Relaxed point defects in Sc3Ga5O12 (Ia-3d)

Each is one defect in a periodic cell, named by the atoms that it adds and removes. Nearby atoms may have rearranged, and its site needn't be the most stable one. Unless it was free, the lattice is the bulk crystal's, which may come from another functional.

Ga in place of one O atom (Ga21O47Sc12, charge +3), loosely relaxed in r2SCAN:
80
Lattice="5.9749 5.9749 -5.9749 5.9749 5.9749 5.9749 5.9749 -5.9749 -5.9749" pbc="T T T"
O 11.626 0.761 -10.206
Ga 10.423 0.038 -9.051
Ga 8.993 2.959 -8.905
O 13.177 2.168 -8.614
O 9.295 1.167 -8.149
Ga 12.07 2.937 -7.391
O 8.182 3.253 -7.118
O 7.769 -0.301 -6.687
O 6.713 -4.19 -6.312
O 12.665 4.201 -6.188
Ga 8.948 -1.488 -5.953
Ga 5.991 -0.096 -5.954
Ga 8.941 4.495 -6.023
Sc 14.932 4.515 -5.958
Sc 8.741 1.501 -5.92
O 11.66 1.766 -5.942
O 6.654 1.773 -5.656
O 10.151 -0.236 -5.276
O 7.754 5.676 -5.307
O 13.762 6.287 -5.245
O 14.4 2.589 -4.851
O 8.202 -2.688 -4.812
Ga 13.133 1.196 -4.788
O 9.646 3.312 -4.816
Sc 5.949 -3.009 -4.476
Ga 5.958 3 -4.486
Sc 11.671 3.448 -4.417
O 6.245 -0.81 -4.137
O 11.62 5.438 -4.14
O 9.244 7.153 -3.783
O 8.644 1.145 -3.718
O 15.186 4.815 -3.725
O 4.806 2.271 -3.267
O 7.183 3.678 -3.327
O 13.115 8.237 -3.27
Sc 7.472 5.939 -3.221
Ga 8.943 -2.999 -3.048
Ga 7.433 -0.024 -3.009
Ga 3.02 3.021 -2.957
Ga 8.943 2.96 -2.975
Sc 13.437 6.016 -2.974
Sc 10.334 -0.098 -2.904
Sc 4.488 -0.022 -2.939
Ga 10.403 6.054 -2.921
O 10.82 2.2 -2.809
O 13.085 3.72 -2.787
O 4.846 -2.39 -2.578
O 8.632 -1.193 -2.261
O 2.734 1.198 -2.205
O 9.199 4.851 -2.249
O 5.739 5.257 -2.001
O 6.279 0.731 -1.825
O 11.615 6.714 -1.745
Sc 6.002 2.897 -1.548
Ga 11.963 2.927 -1.541
Sc 11.952 8.963 -1.518
O 9.757 8.727 -1.277
O 8.273 2.696 -1.176
O 3.734 3.35 -1.178
O 4.177 -0.302 -0.72
O 10.101 0.289 -0.74
O 7.845 6.29 -0.386
O 11.221 4.096 -0.334
Ga 5.78 5.74 -0.264
Ga 9.331 7.452 -0.142
Ga 11.916 0.01 -0.031
Ga 5.99 0.071 -0.026
Sc 2.996 1.518 -0.032
Ga 8.963 1.509 0.021
Sc 8.988 4.436 0.033
O 5.258 1.839 0.241
O 6.672 4.156 0.247
O 11.202 10.145 0.296
O 10.203 6.183 0.758
O 9.672 2.7 1.215
Ga 5.975 2.973 1.475
O 8.727 4.772 2.393
O 4.77 3.746 2.613
Ga 7.496 5.933 3.118
O 6.194 5.238 4.138

Ga in place of one O atom (Ga21O47Sc12, charge +5), loosely relaxed in r2SCAN:
80
Lattice="5.9749 5.9749 -5.9749 5.9749 5.9749 5.9749 5.9749 -5.9749 -5.9749" pbc="T T T"
O 11.724 0.859 -10.203
Ga 10.486 0.106 -9.064
Ga 8.966 -2.764 -8.967
Ga 9.135 2.91 -8.999
O 9.241 1.158 -8.225
O 13.546 1.755 -7.868
Ga 12.043 2.773 -7.425
O 8.417 3.463 -7.102
O 7.807 -0.239 -6.602
O 6.764 -4.14 -6.361
O 12.605 4.202 -6.379
Ga 11.732 -0.123 -6.127
O 11.186 1.78 -6.113
Sc 15.002 4.548 -6.031
Ga 8.867 -1.516 -5.866
Sc 8.94 1.452 -5.919
O 6.681 1.874 -5.757
Ga 9.167 4.481 -5.68
O 7.806 5.683 -5.378
O 13.702 6.288 -5.321
O 10.141 -0.348 -5.15
O 14.059 2.631 -4.753
Sc 5.872 -2.895 -4.719
O 8.108 -2.699 -4.651
Ga 5.888 3.057 -4.605
Sc 11.916 3.387 -4.597
O 9.745 3.277 -4.503
O 6.166 -0.659 -4.284
O 11.444 5.354 -4.317
O 15.28 4.893 -3.836
O 9.22 7.147 -3.786
O 8.703 1.158 -3.628
O 4.695 2.371 -3.383
O 7.052 3.76 -3.39
Sc 4.511 0.241 -3.302
O 13.191 8.34 -3.27
O 11.64 1.717 -3.187
Sc 7.432 5.932 -3.214
Ga 7.418 -0.056 -3.052
Sc 13.455 6.114 -3.056
Ga 8.685 2.986 -2.976
Sc 10.397 -0.189 -2.947
Ga 10.376 5.97 -2.943
Ga 8.976 8.888 -2.91
O 5.073 -2.665 -2.83
O 13.103 3.945 -2.785
O 2.567 1.171 -2.456
O 8.603 -1.227 -2.269
O 9.043 4.963 -2.14
Ga 2.226 -0.708 -1.91
O 6.188 0.769 -1.95
O 5.733 5.337 -1.923
O 11.691 6.712 -1.929
Ga 12.063 2.916 -1.674
Sc 5.889 2.961 -1.525
Sc 11.925 8.949 -1.538
O 8.199 2.712 -1.22
O 3.602 3.306 -1.151
O 9.798 8.737 -1.097
O 3.984 -0.284 -0.873
O 10.144 0.377 -0.846
O 11.2 4.097 -0.528
Ga 5.944 0.054 -0.156
Ga 8.746 7.499 -0.233
Ga 11.936 0.092 -0.096
Ga 8.911 1.498 -0.067
Ga 11.905 5.998 -0.141
Sc 2.997 1.557 0.105
Sc 8.875 4.473 0.075
O 5.194 1.791 0.24
O 6.554 4.057 0.155
O 11.246 10.279 0.195
O 7.474 6.229 0.519
O 10.043 6.3 0.469
O 9.631 2.724 1.075
Ga 5.972 2.934 1.473
Ga 7.307 7.007 2.183
O 8.913 4.784 2.417
O 4.775 3.647 2.683
O 6.369 5.304 3.98

Ga in place of one O atom (Ga21O47Sc12, charge -1), loosely relaxed in r2SCAN:
80
Lattice="5.9749 5.9749 -5.9749 5.9749 5.9749 5.9749 5.9749 -5.9749 -5.9749" pbc="T T T"
O 11.599 0.76 -10.073
Ga 8.948 -2.851 -8.875
Ga 10.428 0.16 -8.727
O 13.099 2.162 -8.466
O 8.913 1.209 -8.405
Ga 11.857 2.756 -7.177
O 8.105 3.323 -7.161
O 10.775 1.168 -6.899
O 7.868 -0.252 -6.431
O 6.63 -4.105 -6.263
Sc 8.769 1.568 -6.162
O 12.456 4.236 -6.187
Ga 8.918 4.532 -6.068
Ga 5.984 0.002 -5.884
Sc 14.98 4.427 -5.88
Ga 9.023 -1.449 -5.735
O 6.635 1.825 -5.622
O 7.728 5.698 -5.319
O 13.769 6.265 -5.286
O 9.671 3.173 -5.052
O 10.632 -0.82 -5.022
Ga 12.81 1.611 -4.812
O 14.505 2.698 -4.746
O 8.16 -2.639 -4.629
Ga 5.986 3.056 -4.441
Sc 5.93 -2.986 -4.338
Sc 11.526 3.701 -4.28
O 11.574 5.763 -4.194
O 6.156 -0.733 -4.043
O 8.72 0.966 -3.853
O 9.194 7.11 -3.777
O 15.265 4.893 -3.615
O 7.404 3.683 -3.402
O 13.004 8.447 -3.366
Sc 7.426 5.986 -3.215
O 4.879 2.402 -3.139
Ga 9.082 2.733 -3.078
Sc 13.359 6.052 -3.127
Ga 7.467 -0.079 -2.976
Sc 4.446 0.17 -2.936
Ga 8.873 8.873 -2.879
Sc 10.411 -0.19 -2.824
O 10.842 1.861 -2.683
O 13.005 3.865 -2.72
O 10.247 4.184 -2.684
Ga 10.297 6.028 -2.74
O 4.782 -2.495 -2.548
O 2.697 1.259 -2.234
O 8.614 -1.213 -2.133
O 5.836 5.066 -1.955
O 6.335 0.781 -1.825
O 11.708 6.684 -1.733
Sc 6.272 2.97 -1.53
Ga 11.794 3.025 -1.547
O 8.738 5.833 -1.486
Sc 11.908 8.917 -1.511
O 8.375 2.625 -1.279
O 3.432 3.364 -1.085
O 9.635 8.613 -1.113
O 4.119 -0.191 -0.721
O 10.124 0.232 -0.652
O 11.262 4.166 -0.177
Ga 6.069 5.811 -0.219
Ga 8.851 7.26 -0.177
Sc 2.922 1.594 -0.064
Ga 11.921 0.055 -0.031
Ga 5.95 0.169 -0.042
Ga 8.984 1.485 0.014
O 5.27 2.042 0.151
O 6.99 4.148 0.228
Sc 9.12 4.493 0.216
O 11.246 10.162 0.298
O 10.13 6.319 0.807
O 9.671 2.697 1.189
Ga 5.829 3.255 1.434
O 8.778 4.858 2.404
O 4.707 3.569 2.869
Ga 7.42 6.102 2.885
Ga 8.885 3.04 2.984
O 6.276 5.285 4.11

Ga in place of one O atom (Ga21O47Sc12, charge -3), loosely relaxed in r2SCAN:
80
Lattice="5.9749 5.9749 -5.9749 5.9749 5.9749 5.9749 5.9749 -5.9749 -5.9749" pbc="T T T"
O 11.604 0.752 -10.172
Ga 10.42 0.08 -8.941
Ga 9 2.973 -8.873
O 13.132 2.156 -8.57
O 9.205 1.196 -8.188
Ga 12.008 2.905 -7.296
O 8.089 3.29 -7.168
O 7.731 -0.246 -6.635
O 6.575 -4.081 -6.351
O 10.64 2.343 -6.243
O 12.77 4.204 -6.191
Ga 8.842 4.522 -6.08
Ga 8.838 -1.488 -5.927
Ga 5.957 0.001 -5.913
Sc 8.827 1.571 -5.912
Sc 15.012 4.466 -5.945
Ga 11.998 6.003 -5.945
O 6.546 1.853 -5.605
O 7.743 5.806 -5.378
O 10.053 -0.323 -5.203
O 13.792 6.337 -5.198
Ga 12.956 1.43 -4.977
O 8.194 -2.755 -4.765
O 9.24 3.406 -4.722
Sc 5.938 -2.965 -4.474
Ga 5.627 2.987 -4.461
Sc 11.396 3.411 -4.405
O 11.612 5.549 -4.158
O 6.303 -0.753 -4.098
O 9.244 7.058 -3.789
O 8.591 1.151 -3.687
O 15.163 4.904 -3.606
O 7.047 3.765 -3.28
O 13.111 8.225 -3.268
Sc 7.401 6.011 -3.174
Sc 10.433 -0.12 -2.985
O 4.954 2.132 -2.965
Ga 8.825 2.91 -2.974
Sc 13.379 5.991 -2.999
Ga 8.959 8.85 -2.982
Ga 7.494 -0.083 -2.924
Sc 4.503 -0.02 -2.906
O 10.939 1.818 -2.872
Ga 14.882 3.002 -2.948
O 4.904 -2.351 -2.671
O 13.075 3.772 -2.733
Ga 10.292 5.915 -2.748
O 10.315 4.071 -2.588
O 8.707 -1.264 -2.274
O 2.731 1.177 -2.174
O 5.68 5.295 -1.835
O 11.632 6.684 -1.753
O 6.436 0.684 -1.689
Ga 11.741 3.029 -1.636
Sc 6.068 2.979 -1.506
O 8.72 5.775 -1.53
Sc 11.916 8.926 -1.492
O 8.308 2.77 -1.169
O 3.622 3.362 -1.155
O 9.735 8.597 -1.248
O 4.198 -0.362 -0.718
O 10.082 0.29 -0.736
O 11.251 4.141 -0.179
Ga 11.939 0.094 -0.144
Sc 3.016 1.52 -0.059
Ga 8.974 7.36 -0.064
Ga 8.966 1.525 0.008
Ga 5.837 5.781 -0.012
O 5.205 1.842 0.21
Sc 8.99 4.553 0.245
O 11.352 10.245 0.191
O 6.744 4.065 0.293
O 10.201 6.218 0.84
O 9.652 2.695 1.227
O 9.493 8.829 1.207
Ga 5.971 2.9 1.484
O 8.761 4.769 2.451
O 4.78 3.637 2.637
Ga 7.454 6.098 2.814
O 6.257 5.307 4.023

Ga in place of one O atom (Ga21O47Sc12, charge +2, atomic moments summing to 0.8 μB), loosely relaxed in r2SCAN:
80
Lattice="5.9749 5.9749 -5.9749 5.9749 5.9749 5.9749 5.9749 -5.9749 -5.9749" pbc="T T T"
O 11.648 0.745 -10.205
Ga 10.48 0.043 -9.009
Ga 8.951 2.932 -8.906
O 13.116 2.247 -8.672
O 9.299 1.158 -8.174
Ga 12.001 2.959 -7.412
O 8.152 3.251 -7.136
O 7.715 -0.313 -6.768
O 6.724 -4.176 -6.319
O 12.666 4.152 -6.158
O 11.414 1.741 -6.111
Ga 8.918 -1.486 -6.009
Ga 8.896 4.495 -6.04
Sc 14.97 4.46 -5.98
Ga 5.989 -0.111 -5.903
Sc 8.807 1.495 -5.929
O 6.707 1.73 -5.614
O 10.118 -0.28 -5.266
O 7.755 5.694 -5.291
O 13.782 6.258 -5.247
Ga 13.198 1.486 -4.866
O 8.223 -2.698 -4.844
O 9.552 3.295 -4.826
Sc 5.965 -3.016 -4.489
Ga 5.989 2.973 -4.482
Sc 11.575 3.416 -4.409
O 6.3 -0.85 -4.136
O 11.673 5.474 -4.037
O 9.226 7.168 -3.763
O 8.652 1.171 -3.706
O 15.264 4.812 -3.717
O 7.171 3.707 -3.308
O 4.885 2.254 -3.216
Sc 7.478 5.951 -3.174
O 13.055 8.124 -3.219
Ga 8.923 -2.962 -3.061
Sc 13.559 5.898 -3.059
Ga 7.434 0.004 -3.01
Ga 3.077 2.963 -2.981
Sc 4.454 -0.084 -2.921
Sc 10.341 -0.08 -2.916
Ga 8.923 2.976 -2.948
Ga 10.387 6.057 -2.907
O 10.789 2.229 -2.767
O 13.159 3.7 -2.801
O 4.783 -2.317 -2.585
O 8.646 -1.15 -2.299
O 2.737 1.129 -2.255
O 9.184 4.838 -2.255
O 5.758 5.267 -1.93
O 6.268 0.682 -1.801
Ga 11.998 2.951 -1.562
Sc 6.012 2.899 -1.526
O 11.189 6.851 -1.477
Sc 11.915 9.028 -1.529
O 9.649 8.85 -1.282
O 8.242 2.676 -1.156
O 3.724 3.315 -1.187
O 4.181 -0.311 -0.655
O 10.132 0.275 -0.737
O 7.872 6.409 -0.436
O 11.231 4.096 -0.344
Ga 9.531 7.368 -0.27
Ga 5.822 5.786 -0.178
Ga 11.941 0.017 -0.054
Ga 6.007 0.046 0.004
Sc 2.994 1.503 -0.039
Ga 8.982 1.483 0.008
Sc 8.957 4.456 0.114
O 5.279 1.829 0.255
O 6.695 4.165 0.283
O 11.277 10.121 0.27
O 10.185 6.113 0.881
O 8.764 8.56 1.086
O 9.67 2.673 1.216
Ga 5.996 2.953 1.497
O 8.637 4.701 2.348
O 4.796 3.741 2.625
Ga 7.424 5.972 2.919
O 6.223 5.277 4.106

Ga in place of one O atom (Ga21O47Sc12, charge +4, atomic moments summing to 0.7 μB), loosely relaxed in r2SCAN:
80
Lattice="5.9749 5.9749 -5.9749 5.9749 5.9749 5.9749 5.9749 -5.9749 -5.9749" pbc="T T T"
O 11.744 0.854 -10.191
Ga 10.503 0.066 -9.07
Ga 9.11 2.988 -8.953
O 9.305 1.184 -8.235
O 13.546 1.814 -7.948
Ga 12.059 2.84 -7.485
O 8.574 3.486 -7.081
O 7.776 -0.207 -6.667
O 6.578 -4.102 -6.426
O 12.646 4.182 -6.328
Ga 11.738 -0.119 -6.152
O 11.228 1.769 -6.222
Sc 14.976 4.526 -5.993
Ga 8.836 -1.468 -5.897
Sc 8.988 1.53 -5.93
O 6.673 1.91 -5.794
Ga 9.438 4.564 -5.623
O 7.9 5.694 -5.538
O 10.12 -0.318 -5.205
O 13.632 6.313 -5.193
Sc 5.863 -2.845 -4.753
O 8.084 -2.688 -4.712
O 14.11 2.563 -4.746
O 9.691 3.087 -4.618
Sc 11.926 3.185 -4.593
Ga 5.934 3.037 -4.545
O 11.053 5.179 -4.534
O 6.2 -0.593 -4.261
O 15.219 4.875 -3.751
O 9.196 7.162 -3.829
O 8.764 1.112 -3.563
O 11.807 1.363 -3.453
O 7.175 3.723 -3.386
O 4.73 2.366 -3.309
Sc 4.542 0.239 -3.171
Sc 7.454 5.914 -3.246
O 13.192 8.378 -3.194
Sc 10.435 -0.199 -2.982
Ga 7.457 -0.055 -3.025
Ga 14.864 3.152 -2.962
Ga 10.367 5.979 -3.003
Ga 8.957 8.901 -2.951
Ga 8.862 2.945 -2.905
Sc 13.538 6.122 -2.897
O 5.043 -2.515 -2.842
O 12.967 3.911 -2.822
O 2.542 1.234 -2.359
O 8.584 -1.275 -2.257
O 9.045 5.026 -2.12
O 11.676 6.683 -1.99
O 6.273 0.787 -1.898
O 5.766 5.293 -1.95
Ga 11.74 2.914 -1.764
Ga 2.174 -0.67 -1.7
Sc 5.958 2.983 -1.516
Sc 11.887 9.005 -1.507
O 8.175 2.738 -1.165
O 3.59 3.345 -1.148
O 9.82 8.763 -1.115
O 4.068 -0.254 -1.012
O 10.042 0.342 -0.778
O 11.164 4.2 -0.429
Ga 8.785 7.516 -0.28
Ga 5.966 0.048 -0.14
Ga 11.865 0.106 -0.08
Ga 11.885 6.045 -0.123
Ga 8.85 1.511 0.011
Sc 2.996 1.623 0.033
Sc 8.94 4.51 0.019
O 6.513 4.072 0.204
O 5.19 1.781 0.261
O 7.551 6.206 0.296
O 11.194 10.292 0.345
O 10.065 6.362 0.525
O 9.589 2.772 1.128
Ga 5.986 2.912 1.499
Ga 7.536 6.727 2.104
O 8.708 4.965 2.46
O 4.755 3.651 2.654
O 6.303 5.182 4.138

Ga in place of one O atom (Ga21O47Sc12, charge -2, atomic moments summing to 0.8 μB), loosely relaxed in r2SCAN:
80
Lattice="5.9749 5.9749 -5.9749 5.9749 5.9749 5.9749 5.9749 -5.9749 -5.9749" pbc="T T T"
O 11.601 0.77 -10.069
Ga 8.95 -2.817 -8.874
Ga 10.421 0.205 -8.702
O 10.765 3.418 -8.49
O 8.867 1.253 -8.41
O 13.101 2.127 -8.445
O 8.091 3.351 -7.15
Ga 11.875 2.69 -7.112
O 10.682 1.109 -6.926
O 7.836 -0.246 -6.434
O 6.621 -4.094 -6.281
Sc 8.744 1.582 -6.182
O 12.456 4.256 -6.201
Ga 8.932 4.535 -6.047
Ga 5.973 0.008 -5.88
Sc 14.996 4.459 -5.876
Ga 8.926 -1.482 -5.724
O 6.625 1.838 -5.615
O 7.738 5.715 -5.313
O 13.767 6.295 -5.289
O 9.709 3.163 -5.066
O 10.542 -0.954 -5.02
Ga 12.793 1.462 -4.955
O 14.619 2.863 -4.73
O 8.108 -2.672 -4.595
Ga 5.982 3.079 -4.438
Sc 5.908 -2.984 -4.308
Sc 11.614 3.662 -4.287
O 11.577 5.744 -4.197
O 6.161 -0.749 -4.027
O 8.728 0.948 -3.875
O 9.207 7.108 -3.767
O 15.261 4.961 -3.556
O 7.433 3.68 -3.426
O 12.982 8.475 -3.36
Sc 7.432 5.998 -3.182
O 4.9 2.429 -3.112
Ga 9.115 2.725 -3.118
Sc 13.356 6.065 -3.126
Ga 7.479 -0.09 -2.973
Sc 4.458 0.22 -2.939
Ga 8.871 8.852 -2.852
Sc 10.425 -0.201 -2.845
O 10.882 1.848 -2.737
O 13.011 3.879 -2.701
O 10.298 4.16 -2.701
Ga 10.304 6.011 -2.735
O 2.713 1.274 -2.245
O 8.629 -1.22 -2.137
O 5.834 5.032 -1.98
O 6.35 0.781 -1.829
O 11.712 6.686 -1.735
Ga 11.766 3.041 -1.554
Sc 6.328 2.959 -1.54
O 8.774 5.815 -1.488
Sc 11.895 8.913 -1.509
O 8.413 2.608 -1.321
O 3.375 3.349 -1.071
O 9.673 8.606 -1.112
O 4.116 -0.194 -0.734
O 10.138 0.267 -0.665
O 11.239 4.176 -0.169
Ga 5.948 5.704 -0.203
Sc 2.924 1.582 -0.072
Ga 8.861 7.311 -0.106
Ga 11.933 0.076 -0.041
Ga 5.946 0.159 -0.043
Ga 8.991 1.509 0.017
O 5.242 2.018 0.13
O 6.989 4.059 0.214
Sc 9.096 4.549 0.234
O 11.271 10.194 0.293
O 10.182 6.349 0.832
O 9.65 2.728 1.197
Ga 5.79 3.226 1.423
O 8.794 4.884 2.413
O 4.702 3.559 2.885
Ga 7.429 6.154 2.853
Ga 8.871 3.069 2.992
O 6.285 5.321 4.081

Ga in place of one Sc atom (Ga21O48Sc11, charge -2), relaxed in r2SCAN:
80
Lattice="5.9749 5.9749 -5.9749 5.9749 5.9749 5.9749 5.9749 -5.9749 -5.9749" pbc="T T T"
O 11.409 0.871 -10.291
Ga 10.517 0 -8.967
O 13.122 2.455 -8.718
O 9.267 1.177 -8.261
Ga 11.941 3.015 -7.475
O 8.246 3.257 -7.153
O 7.81 -0.275 -6.711
O 6.708 -4.146 -6.316
O 11.234 1.814 -6.282
O 12.671 4.162 -6.249
Ga 8.989 -1.492 -6.009
Ga 5.984 -0.006 -5.976
Sc 8.969 1.491 -5.983
Ga 8.974 4.483 -6.006
Sc 14.944 4.482 -5.972
O 6.696 1.811 -5.706
O 7.788 5.723 -5.451
O 10.124 -0.29 -5.227
O 13.786 6.248 -5.245
O 8.235 -2.653 -4.821
O 14.221 2.715 -4.803
O 9.679 3.293 -4.803
Sc 5.994 -2.998 -4.482
Ga 5.968 2.959 -4.481
Sc 11.945 2.994 -4.483
O 6.274 -0.684 -4.155
O 12.219 0.73 -4.157
O 11.654 5.268 -4.17
O 9.486 7.282 -3.852
O 8.696 1.167 -3.716
O 15.244 4.795 -3.696
O 4.774 2.253 -3.292
O 13.108 8.228 -3.264
O 7.148 3.517 -3.237
Sc 4.482 -0.001 -2.99
Ga 7.49 -0.001 -2.99
Sc 10.458 -0.002 -2.99
Ga 8.975 2.98 -2.961
Ga 14.934 2.986 -2.987
Ga 7.472 5.97 -2.981
Ga 10.412 5.975 -2.992
Sc 13.451 5.973 -2.991
O 4.773 -2.254 -2.688
O 10.791 2.245 -2.702
O 13.11 3.721 -2.716
O 8.696 -1.169 -2.264
O 2.691 1.164 -2.307
O 9.484 4.668 -2.129
O 6.276 0.683 -1.825
O 11.653 6.68 -1.811
O 5.439 5.105 -1.669
Sc 5.994 2.994 -1.498
Ga 11.932 3.018 -1.501
Sc 11.945 8.953 -1.497
O 8.237 2.652 -1.16
O 3.628 3.204 -1.167
O 9.678 8.655 -1.178
O 10.125 0.288 -0.755
O 4.193 -0.302 -0.735
O 7.787 6.226 -0.538
O 11.312 4.151 -0.226
Ga 5.985 0.005 -0.004
Ga 11.939 0.027 -0.012
Sc 2.963 1.489 0.008
Ga 8.991 1.49 0.028
Sc 8.938 4.483 -0.011
Ga 5.962 5.947 0.007
Ga 8.974 7.464 0.024
O 5.339 1.823 0.22
O 6.708 4.147 0.335
O 11.236 10.134 0.301
O 10.165 6.273 0.729
O 9.601 2.771 1.161
Ga 5.956 2.957 1.495
O 8.665 4.81 2.302
O 4.815 3.73 2.696
Ga 2.999 2.993 2.955
Ga 8.957 2.987 2.981
Ga 7.449 5.975 2.985
O 6.243 5.245 4.149

Ga in place of one Sc atom (Ga21O48Sc11, charge -1, atomic moments summing to 0.9 μB), relaxed in r2SCAN:
80
Lattice="5.9749 5.9749 -5.9749 5.9749 5.9749 5.9749 5.9749 -5.9749 -5.9749" pbc="T T T"
O 11.548 0.806 -10.206
Ga 10.487 0.001 -8.967
O 13.135 2.333 -8.687
O 9.259 1.173 -8.253
Ga 11.953 2.99 -7.476
O 8.25 3.267 -7.148
O 7.798 -0.281 -6.701
O 6.715 -4.16 -6.3
O 11.227 1.812 -6.276
O 12.666 4.158 -6.259
Ga 8.97 -1.494 -5.988
Sc 8.965 1.494 -5.981
Ga 8.963 4.484 -5.982
Sc 14.941 4.48 -5.974
O 6.69 1.814 -5.696
O 7.779 5.695 -5.331
O 13.774 6.254 -5.254
O 10.133 -0.295 -5.245
O 8.229 -2.67 -4.806
O 14.225 2.705 -4.807
O 9.686 3.286 -4.801
Sc 5.992 -3.002 -4.481
Ga 5.978 2.984 -4.481
Sc 11.949 2.991 -4.485
O 6.266 -0.697 -4.161
O 12.232 0.724 -4.163
O 11.659 5.263 -4.165
O 9.348 7.2 -3.784
O 8.683 1.172 -3.713
O 15.235 4.799 -3.702
O 4.797 2.266 -3.283
O 7.159 3.638 -3.267
O 13.118 8.237 -3.269
Ga 2.99 -2.99 -2.991
Sc 4.482 -0.001 -2.989
Ga 7.479 -0.001 -2.991
Sc 10.458 -0.002 -2.99
Ga 2.991 2.988 -2.99
Ga 8.969 2.99 -2.978
Ga 7.485 5.964 -2.973
Ga 10.436 5.976 -2.992
Sc 13.449 5.974 -2.99
O 4.796 -2.268 -2.698
O 10.782 2.261 -2.698
O 13.12 3.712 -2.712
O 8.682 -1.174 -2.268
O 2.699 1.17 -2.295
O 9.341 4.755 -2.2
O 6.269 0.696 -1.819
O 5.584 5.175 -1.759
O 11.658 6.684 -1.814
Sc 5.991 2.996 -1.499
Ga 11.95 2.997 -1.5
Sc 11.949 8.957 -1.495
O 8.231 2.67 -1.174
O 3.666 3.242 -1.168
O 9.686 8.662 -1.18
O 4.17 -0.292 -0.723
O 10.134 0.294 -0.738
O 7.777 6.254 -0.659
O 11.273 4.15 -0.263
Ga 5.977 0.001 -0.003
Ga 11.945 0.012 0.001
Sc 2.967 1.488 0.008
Ga 8.971 1.491 0.007
Sc 8.944 4.483 -0.008
Ga 5.968 5.962 -0.006
Ga 11.95 5.971 -0.003
Ga 8.962 7.464 0
O 5.302 1.823 0.255
O 6.714 4.161 0.317
O 11.228 10.137 0.295
O 10.142 6.264 0.716
O 9.637 2.734 1.161
Ga 5.974 2.977 1.493
O 8.673 4.803 2.289
O 4.807 3.715 2.691
Ga 2.994 2.983 2.972
Ga 7.46 5.975 2.985
O 6.257 5.251 4.156
